Relaxed structures: F-43m GaP(110) on Pnma GeSe(001)

2 cells of GaP(110) on 1 of GeSe(001), with [1-10] along [010]; the film is strained by +0.3% and −1.5% in the plane and +0.3% along its normal. The learned potential PET-MAD placed the film on the substrate, for up to three pairs of terminations. DFT then relaxed up to 6 Å on each side of the interface, with the rest of the substrate held and the rest of the film rigid, and the same atoms of each slab alone.

The interface (20 Ga, 20 Ge, 20 P and 20 Se atoms), relaxed in r2SCAN+rVV10:
80
Lattice="3.7854 0 0 0 10.9043 0 0 0 56" pbc="T T F"
Ge 2.84 0.512 6.91
Se 2.836 9.196 8.191
Se 0.948 1.534 8.271
Ge 0.944 4.102 8.735
Ge 0.943 9.579 9.871
Se 2.836 3.809 10.404
Se 0.947 7.088 10.485
Ge 2.839 1.29 11.056
Ge 2.841 6.818 12.181
Se 0.946 1.612 12.742
Se 2.839 9.292 12.846
Ge 0.946 4.108 13.325
Ge 0.946 9.56 14.548
Se 2.839 3.84 15.028
Se 0.946 7.064 15.131
Ge 2.839 1.344 15.611
Ge 2.839 6.796 16.834
Se 0.946 1.612 17.314
Se 2.839 9.292 17.417
Ge 0.946 4.108 17.896
Ge 0.946 9.56 19.119
Se 2.839 3.84 19.599
Se 0.946 7.064 19.702
Ge 2.839 1.344 20.182
Ge 2.839 6.796 21.405
Se 0.946 1.612 21.885
Se 2.839 9.292 21.988
Ge 0.946 4.108 22.468
Ge 0.946 9.56 23.69
Se 2.839 3.84 24.17
Se 0.872 7.039 24.216
Ge 2.988 1.39 24.852
Ge 2.752 6.735 25.906
Se 2.678 9.26 26.404
Se 1.132 1.571 26.571
Ge 1.471 3.674 28.038
Ge 0.772 9.635 28.079
Se 0.682 7.013 28.662
Se 3.44 2.647 29.475
Ge 2.502 7.359 30.3
P 1.485 10.759 31.338
Ga 3.704 3.994 31.529
P 1.866 5.407 31.582
Ga 3.35 9.488 31.804
Ga 1.644 1.111 33.33
P 3.566 2.539 33.397
Ga 1.702 6.618 33.61
P 3.58 7.983 33.592
Ga 3.546 3.834 35.385
P 1.693 10.769 35.382
P 1.653 5.209 35.454
Ga 3.586 9.393 35.465
Ga 1.672 1.159 37.348
P 3.566 2.534 37.348
Ga 1.672 6.611 37.348
P 3.566 7.987 37.348
Ga 3.565 3.885 39.274
P 1.673 5.261 39.275
Ga 3.565 9.337 39.274
P 1.673 10.713 39.275
Ga 1.672 1.159 41.201
P 3.566 2.534 41.201
Ga 1.672 6.611 41.201
P 3.566 7.987 41.201
Ga 3.565 3.885 43.127
P 1.673 5.261 43.128
Ga 3.565 9.337 43.127
P 1.673 10.713 43.128
Ga 1.676 1.176 45.027
Ga 1.676 6.628 45.027
P 3.568 2.56 45.069
P 3.568 8.012 45.069
Ga 3.572 3.888 47.05
P 1.678 5.263 46.959
Ga 3.572 9.34 47.05
P 1.678 10.715 46.959
Ga 1.674 1.546 48.496
Ga 1.674 6.998 48.496
P 3.568 2.696 49.104
P 3.568 8.148 49.104

The strained slab of F-43m GaP(110) alone (20 Ga and 20 P atoms), relaxed in r2SCAN+rVV10:
40
Lattice="3.7854 0 0 0 10.9043 0 0 0 32" pbc="T T F"
P 1.668 5.41 7.135
P 1.667 10.862 7.134
Ga 3.56 4.26 7.743
Ga 3.559 9.712 7.742
Ga 1.672 1.151 9.188
Ga 1.672 6.602 9.188
P 3.564 2.526 9.28
P 3.564 7.978 9.28
Ga 3.561 3.891 11.211
P 1.668 5.274 11.169
Ga 3.562 9.344 11.211
P 1.669 10.727 11.169
Ga 1.665 1.148 13.11
P 3.558 2.523 13.111
Ga 1.665 6.6 13.11
P 3.558 7.975 13.111
Ga 3.558 3.874 15.037
P 1.666 5.249 15.037
Ga 3.558 9.326 15.037
P 1.666 10.701 15.037
Ga 1.665 1.148 16.963
P 3.558 2.523 16.964
Ga 1.665 6.6 16.963
P 3.558 7.975 16.964
Ga 3.558 3.874 18.89
P 1.666 5.249 18.89
Ga 3.558 9.326 18.89
P 1.666 10.701 18.89
Ga 1.669 1.165 20.79
P 3.561 2.549 20.831
Ga 1.669 6.617 20.79
P 3.561 8.001 20.831
P 1.671 5.252 22.721
P 1.671 10.704 22.721
Ga 3.565 3.877 22.812
Ga 3.565 9.329 22.812
Ga 1.667 1.535 24.258
Ga 1.667 6.987 24.258
P 3.56 2.685 24.866
P 3.56 8.137 24.866
